Relaxed crystal structures

SiC (P63), relaxed in r2SCAN:
{"group": "P6_3", "cell": {"a": 8.154, "c": 5.198}, "sites": [["Si", "6c", 0.1849, 0.2321, 0.926], ["C", "6c", 0.1855, 0.2329, 0.5591], ["Si", "6c", 0.6123, 0.5158, 0.078], ["C", "6c", 0.613, 0.5154, 0.4467], ["Si", "2b", "1/3", "2/3", 0.0773], ["C", "2b", "1/3", "2/3", 0.4449]]}

SiC2 (Pna21), relaxed in r2SCAN:
{"group": "Pna2_1", "cell": {"a": 7.144, "b": 3.946, "c": 3.927}, "sites": [["Si", "4a", 0.1449, 0.0877, 0.2606], ["C", "4a", 0.1179, 0.4391, 0.6068], ["C", "4a", 0.9991, 0.2845, 0.9136]]}

SiC (R3m), relaxed in r2SCAN:
{"group": "R3m", "cell": {"a": 3.077, "c": 22.688}, "sites": [["Si", "3a", 0, 0, 0], ["Si", "3a", 0, 0, 0.2223], ["Si", "3a", 0, 0, 0.7777], ["C", "3a", 0, 0, 0.0833], ["C", "3a", 0, 0, 0.3059], ["C", "3a", 0, 0, 0.8613]]}

SiC (Pnma), relaxed in r2SCAN:
{"group": "Pnma", "cell": {"a": 5.085, "b": 21.567, "c": 5.332}, "sites": [["Si", "8d", 0.1755, 0.0379, 0.088], ["C", "8d", 0.802, 0.0379, 0.086], ["Si", "8d", 0.1756, 0.1074, 0.5838], ["C", "8d", 0.8023, 0.1075, 0.5845], ["Si", "8d", 0.1762, 0.1788, 0.0834], ["C", "8d", 0.8009, 0.1787, 0.0834], ["Si", "4c", 0.1763, 0.25, 0.5832], ["C", "4c", 0.8011, 0.25, 0.5836]]}

Be2Si2C3 (I-4m2), relaxed in r2SCAN:
{"group": "I-4m2", "cell": {"a": 3.032, "c": 13.332}, "sites": [["Be", "2a", 0, 0, 0], ["Be", "2b", 0, 0, 0.5], ["Si", "4e", 0, 0, 0.168], ["C", "4f", 0, 0.5, 0.0801], ["C", "2d", 0, 0.5, 0.75]]}

SiC (I-43d), relaxed in r2SCAN:
{"group": "I-43d", "cell": {"a": 6.254}, "sites": [["Si", "12a", 0.375, 0, 0.25], ["C", "12b", 0.875, 0, 0.25]]}
